Relaxed structures from a DFT study of these cases:
- RuO4 adsorbed on a full inhibitor layer of butyltrihydroxysilane (bound by Si(nBu)(OH)3 → SiC4H11O3* + H*; 2.8 per nm²) on methylated amorphous SiO2 (a model of SiOCH), with 2.8 Si-CH3 and 1.4 OH per nm²
- the reaction [C4H10O3Si]H* + RuO4 → [C4H10O3Si]ORuO2(OH)* at a full inhibitor layer of butyltrihydroxysilane (bound by Si(nBu)(OH)3 → SiC4H11O3* + H*; 2.8 per nm²) on methylated amorphous SiO2 (a model of SiOCH), with 2.8 Si-CH3 and 1.4 OH per nm²
- the reaction C-H* + RuO4 → C-(RuO4·H)* at a full inhibitor layer of butyltrihydroxysilane (bound by Si(nBu)(OH)3 → SiC4H11O3* + H*; 2.8 per nm²) on methylated amorphous SiO2 (a model of SiOCH), with 2.8 Si-CH3 and 1.4 OH per nm²
- RuO4 adsorbed on a full inhibitor layer of butyltrihydroxysilane (bound by Si(nBu)(OH)3 → SiC4H11O3* + H*; 2.8 per nm²), less one molecule per cell, on methylated amorphous SiO2 (a model of SiOCH), with 2.8 Si-CH3 and 1.4 OH per nm²
- the reaction C-H* + RuO4 → C-(RuO4·H)* at a full inhibitor layer of butyltrihydroxysilane (bound by Si(nBu)(OH)3 → SiC4H11O3* + H*; 2.8 per nm²), less one molecule per cell, on methylated amorphous SiO2 (a model of SiOCH), with 2.8 Si-CH3 and 1.4 OH per nm²
- the reaction [C4H10O3Si]H* + RuO4 → [C4H10O3Si]RuO3(OH)* at a full inhibitor layer of butyltrihydroxysilane (bound by Si(nBu)(OH)3 → SiC4H11O3* + H*; 2.8 per nm²), less one molecule per cell, on methylated amorphous SiO2 (a model of SiOCH), with 2.8 Si-CH3 and 1.4 OH per nm²

They can include metastable forms and reference structures, such as a clean host or a free molecule. Learned potentials proposed many of the starting structures, and made any amorphous part.

A slab (C20H68O72RuSi33), relaxed in r2SCAN+rVV10 with the first 34 atoms held:
194
Lattice="12.0481 0 0 -0.1842 12.0409 0 0 0 30" pbc="T T F"
H 6.495 8.504 6
H 1.397 2.37 6.221
H 5.891 4.253 6.189
H 11.44 11.547 6.236
O 0.269 11.591 6.618
O 0.771 2.226 6.933
O 8.161 3.645 7.092
H 10.633 4.226 7.212
Si 6.606 3.958 7.436
Si 6.571 8.685 7.449
Si 0.771 0.764 7.654
O 7.192 10.182 7.744
H 2.94 4.14 7.884
Si 9.444 3.98 8.027
O 5.941 2.668 8.148
O 7.549 7.546 8.092
O 5.076 8.57 8.086
O 2.237 0.405 8.21
O 6.488 5.182 8.481
O 9.145 0.083 8.704
O 11.695 0.874 8.784
O 9.067 5.368 8.81
O 3.884 10.753 8.875
O 9.703 2.679 8.951
Si 7.654 6.183 8.968
Si 7.948 10.878 9.001
Si 3.326 0.06 9.346
Si 10.2 1.178 9.301
Si 4.285 9.267 9.312
O 8.806 9.659 9.647
O 2.968 8.441 9.835
O 6.863 11.426 10.101
O 5.329 9.28 10.562
O 2.308 11.819 10.685
Si 2.957 4.276 9.352
O 4.458 1.165 9.647
Si 5.328 2.518 9.632
O 2.904 5.863 9.559
O 4.348 3.742 9.991
O 1.766 3.518 10.162
O 7.333 6.468 10.522
Si 2.889 7.045 10.633
O 6.558 2.607 10.666
O 10.241 1.028 10.91
Si 9.218 9.506 11.221
O 10.751 9.901 11.447
O 1.523 6.953 11.468
O 11.68 3.106 11.571
O 4.229 7.025 11.559
O 9.02 3.2 11.711
Si 1.234 3.251 11.68
Si 7.11 11.555 11.709
O 9.03 7.99 11.782
Si 10.355 2.282 11.937
Si 7.554 2.536 11.926
Si 5.041 8.4 11.919
Si 7.707 7.067 11.97
Si 1.958 0.236 12.139
O 8.247 10.473 12.084
O 7.818 0.97 12.192
O 1.911 1.875 12.259
H 10.874 6.754 12.385
O 0.28 11.725 12.364
O 6.473 7.964 12.532
O 1.539 4.562 12.609
O 5.817 11.341 12.641
O 11.389 5.995 12.682
Si 0.958 6.09 12.722
H 4.095 4.059 12.847
Si 11.508 10.404 12.795
O 4.093 9.23 12.9
H 7.615 5.067 13.048
O 8.088 5.918 13.047
O 6.939 3.31 13.204
O 2.691 11.524 13.23
O 0.36 9.152 13.278
O 10.409 1.747 13.462
C 4.378 4.143 13.898
Si 3.416 10.26 13.946
O 10.495 10.739 14.011
H 10.147 11.637 14.019
O 5.3 1.411 14.058
H 4.732 5.167 14.056
O 1.457 6.891 14.057
Si 5.674 11.926 14.188
Si 5.719 2.971 14.281
H 3.494 4.003 14.518
H 9.051 5.654 14.544
Si 1.123 8.426 14.513
O 11.649 3.699 14.818
O 2.433 9.326 14.82
H 8.111 0.561 14.916
Si 10.763 2.331 14.947
O 4.555 10.951 14.859
H 11.137 4.517 14.955
H 7.701 10.847 15.052
C 7.215 11.818 15.18
O 9.388 5.375 15.42
H 7.584 7.952 15.353
H 1.257 3.982 15.535
O 11.58 1.163 15.659
O 6.353 3.165 15.747
H 9.129 3.6 15.698
O 9.388 2.656 15.753
O 0.217 8.443 15.844
H 6.615 6.598 15.951
O 1.985 4.088 16.178
C 7.418 7.294 16.209
H 6.97 11.935 16.239
H 0.446 10.452 16.373
H 4.079 6.881 16.586
O 0.913 11.273 16.569
Si 8.943 6.378 16.674
H 5.201 9.275 16.735
H 1.843 2.229 16.814
O 0.396 6.059 16.944
Si 0.286 0.573 16.997
H 4.536 1.077 16.98
O 10.16 7.399 16.99
H 2.629 7.745 17.025
H 7.072 7.91 17.041
H 8.32 2.138 17.095
Si 11.774 7.527 17.127
H 3.657 9.924 17.261
H 9.194 11.804 17.255
Si 6.216 2.844 17.353
C 3.471 7.184 17.447
O 1.395 1.677 17.476
Si 1.564 5.038 17.454
C 4.574 9.446 17.613
H 10.236 10.455 17.624
C 4.77 1.786 17.785
O 7.629 2.114 17.784
H 3.902 2.45 17.867
O 8.664 5.411 17.95
C 9.829 11.385 18.044
O 6.042 4.261 18.135
H 6.828 4.828 18.113
H 7.351 10.2 18.074
C 2.975 5.95 18.202
C 4.261 8.145 18.33
H 5.091 10.153 18.263
C 11.142 0.325 18.376
H 0.931 3.11 18.4
H 3.804 5.264 18.405
O 0.897 4.067 18.61
H 10.722 1.291 18.687
H 5.18 7.655 18.677
C 0.198 8.378 18.685
H 1.253 8.662 18.684
H 8.492 9.008 18.693
H 3.146 11.697 18.729
H 11.661 9.289 18.825
C 7.966 9.936 18.937
H 5.765 0.301 19.003
C 4.946 1.023 19.107
H 8.524 2.969 19.116
H 2.598 6.258 19.189
H 3.675 8.353 19.234
H 11.528 12.003 19.241
H 11.516 4.854 19.285
C 8.962 11.042 19.25
C 3.679 0.298 19.545
Si 9.274 5.083 19.476
H 0.006 7.719 19.533
O 10.838 5.504 19.55
H 8.44 11.947 19.58
H 2.882 1.034 19.696
O 9.099 3.487 19.707
H 7.296 9.734 19.776
H 5.255 1.715 19.899
H 6.383 6.082 19.862
H 9.607 10.736 20.082
O 3.384 3.558 20.334
H 8.592 7.186 20.472
C 8.381 6.134 20.709
H 4.475 10.761 20.666
C 6.872 5.912 20.827
C 3.698 11.518 20.81
O 0.926 2.522 21.05
H 6.672 4.862 21.072
H 4.197 6.532 21.083
H 2.783 11.003 21.108
O 1.422 5.24 21.316
Ru 2.084 3.694 21.398
H 4.195 0.109 21.646
H 6.318 7.855 21.559
H 8.858 5.954 21.68
C 6.202 6.807 21.862
C 4.726 6.476 22.038
H 4.607 5.461 22.425
H 4.233 7.157 22.735
H 6.722 6.708 22.821
O 2.645 3.436 22.963

A slab (C20H68O72RuSi33), relaxed in r2SCAN+rVV10 with the first 34 atoms held:
194
Lattice="12.0481 0 0 -0.1842 12.0409 0 0 0 30" pbc="T T F"
H 6.495 8.504 6
H 1.397 2.37 6.221
H 5.891 4.253 6.189
H 11.44 11.547 6.236
O 0.269 11.591 6.618
O 0.771 2.226 6.933
O 8.161 3.645 7.092
H 10.633 4.226 7.212
Si 6.606 3.958 7.436
Si 6.571 8.685 7.449
Si 0.771 0.764 7.654
O 7.192 10.182 7.744
H 2.94 4.14 7.884
Si 9.444 3.98 8.027
O 5.941 2.668 8.148
O 7.549 7.546 8.092
O 5.076 8.57 8.086
O 2.237 0.405 8.21
O 6.488 5.182 8.481
O 9.145 0.083 8.704
O 11.695 0.874 8.784
O 9.067 5.368 8.81
O 3.884 10.753 8.875
O 9.703 2.679 8.951
Si 7.654 6.183 8.968
Si 7.948 10.878 9.001
Si 3.326 0.06 9.346
Si 10.2 1.178 9.301
Si 4.285 9.267 9.312
O 8.806 9.659 9.647
O 2.968 8.441 9.835
O 6.863 11.426 10.101
O 5.329 9.28 10.562
O 2.308 11.819 10.685
Si 2.951 4.274 9.352
O 4.461 1.163 9.647
Si 5.328 2.518 9.632
O 2.91 5.861 9.558
O 4.339 3.735 9.992
O 1.752 3.521 10.157
O 7.331 6.474 10.52
Si 2.88 7.045 10.629
O 6.56 2.617 10.661
O 10.244 1.028 10.91
Si 9.224 9.511 11.221
O 1.497 6.941 11.442
O 10.759 9.899 11.45
O 11.683 3.102 11.604
O 4.208 7.034 11.572
Si 1.24 3.249 11.682
O 9.02 3.204 11.712
Si 7.115 11.56 11.709
O 9.024 7.997 11.789
Si 10.348 2.275 11.946
Si 7.549 2.546 11.927
Si 5.032 8.407 11.923
Si 7.699 7.076 11.967
Si 1.971 0.241 12.142
O 8.262 10.488 12.082
O 7.814 0.98 12.185
O 1.93 1.879 12.253
O 0.288 11.738 12.359
O 6.464 7.967 12.532
O 1.573 4.563 12.599
H 10.87 6.699 12.57
O 5.829 11.334 12.647
Si 1.007 6.092 12.732
O 11.434 5.952 12.801
Si 11.535 10.404 12.787
H 4.083 4.118 12.878
O 4.092 9.244 12.904
H 7.602 5.068 13.034
O 8.076 5.92 13.039
O 6.924 3.323 13.198
O 0.42 9.163 13.241
O 2.702 11.536 13.238
O 10.372 1.738 13.473
C 4.368 4.161 13.93
O 5.286 1.418 14.021
O 1.544 6.916 14.033
Si 3.434 10.278 13.96
O 10.539 10.73 14.02
H 10.183 11.627 14.032
H 4.727 5.177 14.129
Si 5.685 11.946 14.185
Si 5.705 2.973 14.278
H 11.275 4.539 14.393
H 3.484 4.001 14.546
Si 1.166 8.442 14.493
H 8.824 5.741 14.619
O 11.687 3.714 14.689
O 2.458 9.348 14.845
H 8.089 0.667 14.934
Si 10.729 2.409 14.926
O 4.58 10.961 14.868
H 7.765 10.939 15.015
C 7.233 11.881 15.172
H 7.572 8.122 15.292
H 1.19 3.979 15.527
O 9.145 5.481 15.505
O 11.525 1.289 15.726
O 9.369 2.838 15.693
O 6.33 3.124 15.745
H 9.174 3.809 15.665
O 0.202 8.434 15.773
O 1.898 4.077 16.194
H 6.488 7.025 16.161
C 7.401 7.62 16.248
H 6.984 11.95 16.234
H 0.198 10.513 16.261
O 0.742 11.266 16.517
H 3.983 6.668 16.623
Si 8.841 6.574 16.713
H 1.807 2.26 16.805
H 4.986 9.244 16.757
Si 0.253 0.617 17.011
O 0.34 6.094 16.951
O 10.137 7.511 16.953
H 7.225 8.393 16.999
H 8.376 2.424 17.141
H 2.626 7.649 17.11
Si 11.751 7.577 17.088
Si 6.25 3.049 17.378
H 9.273 0.163 17.455
O 1.47 1.616 17.452
Si 1.43 5.002 17.475
C 3.436 7.025 17.503
H 4.872 1.012 17.583
H 3.566 9.81 17.619
H 3.927 2.477 17.721
C 4.528 9.301 17.746
O 7.705 2.431 17.85
H 9.908 10.703 17.831
C 4.873 2.016 18.025
O 6.028 4.55 17.967
H 6.837 5.084 18.038
O 8.543 5.694 18.046
C 9.691 11.706 18.224
C 2.86 5.837 18.279
C 4.337 7.92 18.352
H 5.158 9.931 18.376
C 11.167 0.454 18.455
H 0.842 3.087 18.466
O 0.634 4.035 18.543
H 3.653 5.118 18.514
H 5.303 7.425 18.51
C 0.199 8.487 18.601
H 11.843 9.501 18.596
H 6.912 11.493 18.564
H 1.285 8.57 18.661
H 10.909 1.463 18.804
H 7.643 9.906 18.833
H 8.435 3.288 19.234
H 2.48 6.188 19.249
H 11.743 0.001 19.273
H 11.369 4.946 19.295
C 7.517 10.905 19.261
H 3.894 8.014 19.351
H 11.886 7.96 19.485
C 8.859 11.578 19.497
C 4.93 1.929 19.558
Si 9.179 5.399 19.567
O 10.777 5.678 19.55
H 3.587 0.264 19.753
H 8.886 0.537 19.913
H 5.829 1.38 19.862
H 2.807 1.823 19.871
O 8.832 3.856 19.92
H 5.036 2.937 19.977
C 3.702 1.27 20.175
H 6.342 6.173 20.178
H 6.944 10.798 20.184
H 9.436 11.018 20.243
H 8.485 7.599 20.309
O 1.423 10.805 20.643
C 8.401 6.593 20.744
O 4.036 10.027 20.968
C 6.94 6.29 21.09
O 2.014 8.189 21.199
H 6.284 8.311 21.412
Ru 2.456 9.785 21.5
H 6.887 5.323 21.601
H 4.241 6.829 21.553
C 3.788 1.213 21.694
H 9.001 6.619 21.66
H 4.639 0.608 22.019
C 6.303 7.364 21.965
H 2.883 0.794 22.14
H 3.918 2.214 22.113
C 4.897 6.993 22.412
H 6.94 7.533 22.841
H 4.903 6.072 22.999
H 4.45 7.772 23.035
O 2.345 10.106 23.148

A slab (C20H68O72RuSi33), relaxed in r2SCAN+rVV10 with the first 34 atoms held:
194
Lattice="12.0481 0 0 -0.1842 12.0409 0 0 0 30" pbc="T T F"
H 6.495 8.504 6
H 1.397 2.37 6.221
H 5.891 4.253 6.189
H 11.44 11.547 6.236
O 0.269 11.591 6.618
O 0.771 2.226 6.933
O 8.161 3.645 7.092
H 10.633 4.226 7.212
Si 6.606 3.958 7.436
Si 6.571 8.685 7.449
Si 0.771 0.764 7.654
O 7.192 10.182 7.744
H 2.94 4.14 7.884
Si 9.444 3.98 8.027
O 5.941 2.668 8.148
O 7.549 7.546 8.092
O 5.076 8.57 8.086
O 2.237 0.405 8.21
O 6.488 5.182 8.481
O 9.145 0.083 8.704
O 11.695 0.874 8.784
O 9.067 5.368 8.81
O 3.884 10.753 8.875
O 9.703 2.679 8.951
Si 7.654 6.183 8.968
Si 7.948 10.878 9.001
Si 3.326 0.06 9.346
Si 10.2 1.178 9.301
Si 4.285 9.267 9.312
O 8.806 9.659 9.647
O 2.968 8.441 9.835
O 6.863 11.426 10.101
O 5.329 9.28 10.562
O 2.308 11.819 10.685
Si 2.96 4.279 9.35
O 4.458 1.165 9.648
Si 5.328 2.518 9.631
O 2.917 5.867 9.551
O 4.348 3.741 9.989
O 1.768 3.528 10.164
O 7.333 6.468 10.522
Si 2.889 7.043 10.63
O 6.555 2.608 10.669
O 10.241 1.029 10.909
Si 9.216 9.508 11.222
O 1.519 6.936 11.456
O 10.748 9.901 11.457
O 11.676 3.111 11.559
O 4.225 7.028 11.563
O 9.017 3.204 11.704
Si 1.229 3.253 11.677
Si 7.113 11.557 11.71
O 9.029 7.991 11.781
Si 10.352 2.287 11.931
Si 7.553 2.539 11.926
Si 5.041 8.401 11.92
Si 7.707 7.067 11.97
Si 1.96 0.238 12.139
O 8.245 10.472 12.085
O 7.819 0.974 12.19
O 1.906 1.876 12.255
H 10.876 6.759 12.401
O 0.283 11.724 12.374
O 6.471 7.962 12.532
O 1.526 4.556 12.618
O 5.82 11.344 12.644
H 4.094 3.97 12.742
O 11.392 6.005 12.707
Si 0.962 6.09 12.724
Si 11.522 10.394 12.798
O 4.095 9.235 12.899
O 8.091 5.921 13.048
H 7.62 5.068 13.052
O 6.943 3.314 13.206
O 0.392 9.138 13.245
O 2.699 11.534 13.231
O 10.413 1.761 13.455
C 4.339 4.099 13.798
H 4.648 5.14 13.933
Si 3.423 10.268 13.946
O 1.487 6.891 14.048
O 10.529 10.703 14.035
O 5.324 1.408 14.081
H 10.323 11.63 14.194
Si 5.689 11.921 14.195
Si 5.702 2.983 14.261
H 3.444 3.945 14.397
Si 1.139 8.425 14.497
H 9.05 5.673 14.554
O 2.437 9.338 14.822
H 8.14 0.519 14.904
O 11.649 3.657 14.889
O 4.562 10.953 14.862
Si 10.698 2.329 14.957
H 11.172 4.494 15.029
H 7.7 10.812 15.058
C 7.232 11.792 15.181
H 7.613 7.969 15.303
O 9.368 5.393 15.437
H 1.292 3.957 15.542
O 11.411 1.106 15.698
O 9.299 2.705 15.692
O 6.279 3.253 15.737
H 9.089 3.665 15.652
O 0.217 8.438 15.817
H 6.6 6.692 15.99
O 2.021 4.091 16.177
C 7.436 7.366 16.197
H 6.991 11.924 16.24
H 0.377 10.438 16.332
H 4.109 6.852 16.609
O 0.826 11.264 16.551
Si 8.934 6.415 16.68
H 5.192 9.284 16.738
H 1.81 2.145 16.798
H 4.487 1.132 16.948
O 0.406 6.056 16.918
Si 0.184 0.541 17.011
H 8.256 2.183 17.03
O 10.173 7.411 16.993
H 2.653 7.729 16.999
H 7.135 8.039 17.001
Si 11.788 7.525 17.108
Si 6.164 2.894 17.336
H 3.636 9.912 17.252
Si 1.572 5.037 17.445
H 9.108 11.767 17.373
O 1.282 1.67 17.457
C 3.483 7.174 17.451
C 4.558 9.45 17.612
O 7.578 2.144 17.732
H 10.158 10.413 17.709
C 4.718 1.832 17.761
H 3.849 2.496 17.85
O 8.626 5.468 17.964
H 6.795 4.863 18.128
C 9.768 11.345 18.14
O 6.013 4.292 18.154
C 2.966 5.955 18.215
C 4.258 8.148 18.333
H 5.06 10.168 18.262
H 7.278 10.196 18.257
C 11.094 0.284 18.432
H 0.889 3.114 18.362
H 3.788 5.269 18.446
O 0.889 4.067 18.593
H 5.181 7.672 18.686
C 0.231 8.376 18.66
H 1.292 8.635 18.66
H 3.112 11.713 18.691
H 10.686 1.249 18.76
H 8.419 8.982 18.836
H 11.716 9.302 18.791
H 5.718 0.339 18.964
H 8.514 2.971 19.044
C 4.896 1.056 19.075
C 7.919 9.92 19.098
H 2.568 6.279 19.188
H 3.665 8.354 19.233
H 11.511 4.859 19.252
H 11.513 11.961 19.274
C 8.942 11.01 19.376
C 3.631 0.323 19.506
Si 9.27 5.075 19.46
O 10.831 5.506 19.519
H 0.022 7.728 19.514
H 2.827 1.053 19.645
O 9.12 3.468 19.624
H 8.446 11.921 19.727
H 5.201 1.743 19.874
H 6.401 6.137 19.897
H 7.275 9.729 19.959
H 9.613 10.693 20.182
O 3.346 3.549 20.335
H 8.633 7.12 20.593
H 4.427 10.8 20.647
C 6.876 5.874 20.848
C 8.391 6.061 20.755
C 3.645 11.553 20.778
O 0.882 2.495 21.012
H 6.642 4.815 21.006
H 4.219 6.558 21.138
H 2.73 11.035 21.073
O 1.367 5.214 21.316
Ru 2.032 3.669 21.383
H 4.132 0.154 21.611
H 8.856 5.801 21.714
H 6.379 7.768 21.734
C 6.225 6.704 21.949
C 4.738 6.408 22.089
H 4.584 5.369 22.391
H 4.262 7.045 22.836
H 6.733 6.508 22.9
O 2.577 3.393 22.951

A slab (C20H68O68Si33), relaxed in r2SCAN+rVV10 with the first 34 atoms held:
189
Lattice="12.0481 0 0 -0.1842 12.0409 0 0 0 30" pbc="T T F"
H 6.495 8.504 6
H 1.397 2.37 6.221
H 5.891 4.253 6.189
H 11.44 11.547 6.236
O 0.269 11.591 6.618
O 0.771 2.226 6.933
O 8.161 3.645 7.092
H 10.633 4.226 7.212
Si 6.606 3.958 7.436
Si 6.571 8.685 7.449
Si 0.771 0.764 7.654
O 7.192 10.182 7.744
H 2.94 4.14 7.884
Si 9.444 3.98 8.027
O 5.941 2.668 8.148
O 7.549 7.546 8.092
O 5.076 8.57 8.086
O 2.237 0.405 8.21
O 6.488 5.182 8.481
O 9.145 0.083 8.704
O 11.695 0.874 8.784
O 9.067 5.368 8.81
O 3.884 10.753 8.875
O 9.703 2.679 8.951
Si 7.654 6.183 8.968
Si 7.948 10.878 9.001
Si 3.326 0.06 9.346
Si 10.2 1.178 9.301
Si 4.285 9.267 9.312
O 8.806 9.659 9.647
O 2.968 8.441 9.835
O 6.863 11.426 10.101
O 5.329 9.28 10.562
O 2.308 11.819 10.685
Si 2.972 4.281 9.346
O 2.95 5.87 9.536
O 4.46 1.163 9.65
Si 5.333 2.514 9.632
O 4.355 3.738 9.989
O 1.777 3.538 10.159
O 7.329 6.463 10.523
Si 2.889 7.04 10.62
O 6.559 2.606 10.67
O 10.241 1.024 10.906
Si 9.212 9.507 11.224
O 1.501 6.907 11.414
O 11.669 3.124 11.514
O 10.744 9.892 11.473
O 4.208 7.036 11.577
O 9.021 3.206 11.709
Si 1.219 3.252 11.662
Si 7.117 11.562 11.712
O 9.024 7.988 11.777
Si 10.36 2.287 11.921
Si 7.557 2.545 11.93
Si 5.036 8.406 11.922
Si 7.702 7.068 11.969
Si 1.957 0.232 12.141
O 8.238 10.467 12.082
O 7.821 0.98 12.193
O 1.882 1.871 12.244
H 10.904 6.791 12.418
O 0.298 11.694 12.4
O 6.465 7.961 12.533
H 4.06 3.736 12.637
O 1.512 4.546 12.616
Si 0.984 6.09 12.716
O 5.831 11.354 12.662
O 11.413 6.055 12.777
Si 11.521 10.367 12.814
O 4.1 9.249 12.906
H 7.625 5.068 13.055
O 8.084 5.928 13.056
O 6.938 3.334 13.199
O 0.449 9.136 13.24
O 2.729 11.566 13.236
O 10.463 1.767 13.438
C 4.265 3.961 13.685
H 4.474 5.033 13.75
Si 3.447 10.296 13.949
O 1.594 6.895 14.003
O 10.457 10.649 13.992
O 5.445 1.397 14.197
Si 5.755 11.891 14.233
Si 5.7 3 14.255
H 3.373 3.765 14.275
Si 1.204 8.411 14.476
H 8.988 5.78 14.572
H 8.327 0.171 14.767
O 11.533 3.74 14.846
O 2.459 9.375 14.845
H 10.884 10.854 14.841
Si 10.578 2.414 14.916
O 4.583 10.96 14.883
H 11.078 4.588 14.984
H 7.587 10.598 15.199
C 7.305 11.653 15.185
H 7.701 8.07 15.341
H 1.178 3.848 15.43
O 9.322 5.486 15.445
O 9.106 2.818 15.474
H 8.958 3.79 15.5
O 6.182 3.447 15.728
O 0.306 8.337 15.81
O 11.211 1.311 15.876
O 0.275 11.21 16.042
O 1.921 3.906 16.065
H 6.624 6.904 16.118
H 7.148 11.98 16.217
C 7.513 7.522 16.268
H 4.07 6.496 16.446
H 5.112 8.937 16.426
H 0.64 10.416 16.444
H 1.79 2.02 16.654
Si 8.961 6.489 16.72
Si 0.099 0.507 16.925
H 4.47 1.283 16.883
H 8.218 2.305 16.866
O 0.389 5.923 16.883
H 2.683 7.463 16.868
O 10.249 7.421 17.035
H 7.291 8.252 17.048
Si 11.87 7.431 17.091
H 3.723 9.665 17.203
O 1.412 1.403 17.305
Si 6.155 3.009 17.311
C 3.5 6.875 17.303
Si 1.514 4.835 17.36
C 4.649 9.119 17.396
O 7.585 2.247 17.612
C 4.742 1.903 17.746
H 9.127 11.757 17.673
H 10.135 10.331 17.781
H 3.866 2.528 17.952
O 8.645 5.54 18.002
H 5.31 9.779 17.962
C 2.944 5.707 18.118
C 4.365 7.82 18.128
O 6.036 4.36 18.213
H 6.813 4.939 18.192
H 0.936 2.905 18.335
C 9.86 11.252 18.313
H 3.747 5.011 18.377
H 5.293 7.309 18.405
C 11.272 0.111 18.495
O 0.803 3.857 18.478
H 3.304 11.625 18.471
C 0.387 8.26 18.634
H 1.461 8.455 18.633
H 5.878 0.346 18.723
H 7.314 10.288 18.739
H -0.132 9.214 18.757
C 5.026 0.997 18.953
H 10.975 1.051 18.977
H 8.509 3.009 18.953
H 8.425 8.948 19.044
H 2.564 6.082 19.079
H 3.852 8.034 19.073
H 11.525 4.699 19.208
H 11.803 11.682 19.184
C 3.831 0.139 19.351
C 8.052 9.895 19.445
Si 9.318 5.075 19.463
O 10.906 5.401 19.486
H 0.144 7.637 19.497
H 2.999 0.79 19.637
O 9.056 3.481 19.609
C 9.192 10.884 19.634
H 5.339 1.603 19.812
H 6.853 6.985 19.904
H 8.827 11.797 20.114
H 4.795 10.55 20.203
H 9.943 10.458 20.31
H 7.535 9.68 20.382
C 3.973 11.215 20.482
H 6.515 5.44 20.652
H 3.116 10.59 20.743
C 8.581 6.086 20.826
C 7.08 6.369 20.783
H 9.133 7.034 20.861
H 4.956 8.2 21.133
H 4.278 11.752 21.383
H 4.483 6.614 21.738
H 8.837 5.569 21.76
C 5.114 7.484 21.942
C 6.58 7.086 22.032
H 7.196 7.977 22.204
H 6.74 6.437 22.9
H 4.762 7.945 22.866
